Relaxed point defects in LaNaSiSe4 (Ama2)

Each is one defect in a periodic cell, named by the atoms that it adds and removes. Nearby atoms may have rearranged, and its site needn't be the most stable one. Unless it was free, the lattice is the bulk crystal's, which may come from another functional.

One interstitial H atom (HLa8Na8Se32Si8, charge +1), relaxed in r2SCAN:
57
Lattice="0 -10.2136 -7.0768 0 10.2136 -7.0768 10.2612 0 -7.0768" pbc="T T T"
Na 7.754 -1.848 -18.06
Si 7.739 2.272 -17.855
La 10.248 5.161 -17.501
Se 5.84 2.24 -16.612
Se 9.633 2.221 -16.609
Se 7.699 -4.418 -15.936
Se 7.699 -0.853 -15.436
Na 7.72 3.169 -14.526
Si 7.701 -2.843 -14.285
Si 7.653 7.359 -14.283
La 10.229 10.119 -14.177
H 10.206 -6.648 -14.146
La 5.137 -0.021 -14.145
La 10.244 -0.002 -14.084
Se 4.467 2.891 -13.094
Se 9.566 7.312 -13.055
Se 5.794 -2.881 -13.044
Se 9.577 -2.873 -13.008
Se 5.788 7.344 -12.992
Se 7.721 -9.487 -12.464
Se 2.526 -0.642 -12.409
Se 7.686 0.706 -12.41
Se 7.791 -5.94 -11.916
Se 2.558 -4.217 -11.907
Se 7.662 4.264 -11.921
Na 7.657 -1.885 -10.98
Si 2.542 -2.232 -10.753
Na 3.084 1.77 -10.841
Si 7.659 2.282 -10.765
La 5.163 -5.091 -10.636
La 10.231 5.131 -10.625
La 5.141 5.179 -10.56
Se 5.736 2.226 -9.554
Se 0.663 -2.231 -9.485
Se 4.441 -2.202 -9.51
Se 4.461 8.026 -9.494
Se 9.503 2.274 -9.435
Se 2.57 -5.778 -8.936
Se 7.651 -4.427 -8.85
Se 2.588 4.418 -8.87
Se 2.558 -9.384 -8.415
Se 7.644 -0.871 -8.365
Se 2.546 0.857 -8.303
Si 2.685 -7.379 -7.365
Na 2.584 -3.193 -7.42
Na 7.303 3.239 -7.406
Na 2.636 7.003 -7.431
Si 2.561 2.87 -7.2
La 5.105 -0.022 -6.99
Se 0.746 -7.28 -5.999
Se 0.666 2.913 -5.952
Se 4.461 2.895 -5.946
Se 2.543 -0.671 -5.31
Se 2.53 -4.232 -4.782
Na 2.559 1.943 -3.914
Si 2.561 -2.232 -3.659
Se 0.683 -2.194 -2.37

One interstitial H atom (HLa8Na8Se32Si8, charge -1), loosely relaxed in r2SCAN:
57
Lattice="0 -10.2136 -7.0768 0 10.2136 -7.0768 10.2612 0 -7.0768" pbc="T T T"
La 10.259 -0.023 -21.197
Na 7.688 -1.945 -18.06
Si 7.719 2.227 -17.838
Se 9.623 2.194 -16.609
Se 5.852 2.226 -16.541
Se 7.676 -4.431 -15.982
Se 7.681 -0.872 -15.448
Na 7.806 3.184 -14.518
Si 7.689 -2.87 -14.317
Si 7.704 7.343 -14.317
La 5.126 -0.023 -14.118
Se 5.796 -2.909 -13.055
Se 9.575 -2.9 -13.058
Se 4.452 2.848 -13.069
Se 5.816 7.316 -13.062
Se 9.597 7.304 -13.051
Se 7.692 -9.557 -12.415
Se 2.56 -0.661 -12.405
Se 7.695 0.658 -12.413
Se 7.718 -5.994 -11.908
Se 7.669 4.22 -11.909
Se 2.556 -4.141 -11.813
Na 7.704 -1.948 -10.982
Na 2.568 1.827 -10.93
Si 7.672 2.229 -10.76
Si 2.568 -2.164 -10.685
La 5.129 -5.143 -10.609
La 0.045 5.074 -10.646
La 5.083 5.075 -10.648
La 10.253 5.065 -10.608
Se 0.653 -2.166 -9.477
Se 4.477 -2.164 -9.466
Se 5.765 2.191 -9.535
Se 9.537 2.225 -9.46
Se 4.442 7.928 -9.511
Se 2.564 4.246 -9.227
Se 2.559 -5.815 -8.897
Se 7.71 -4.43 -8.907
Se 2.562 -9.384 -8.395
Se 7.703 -0.873 -8.372
Se 2.562 1 -8.213
Na 2.56 -3.148 -7.496
Na 2.566 6.782 -7.502
Na 7.578 3.18 -7.438
Si 2.566 -7.393 -7.246
La 0.04 0.013 -7.067
La 5.083 0.015 -7.064
Si 2.565 3.267 -7.076
H 2.561 4.663 -6.57
Se 0.679 -7.366 -5.993
Se 0.603 2.847 -5.903
Se 4.529 2.85 -5.904
Se 2.561 -0.686 -5.33
Se 2.563 -4.224 -4.944
Na 2.566 1.889 -3.938
Si 2.565 -2.284 -3.713
Se 0.688 -2.286 -2.435
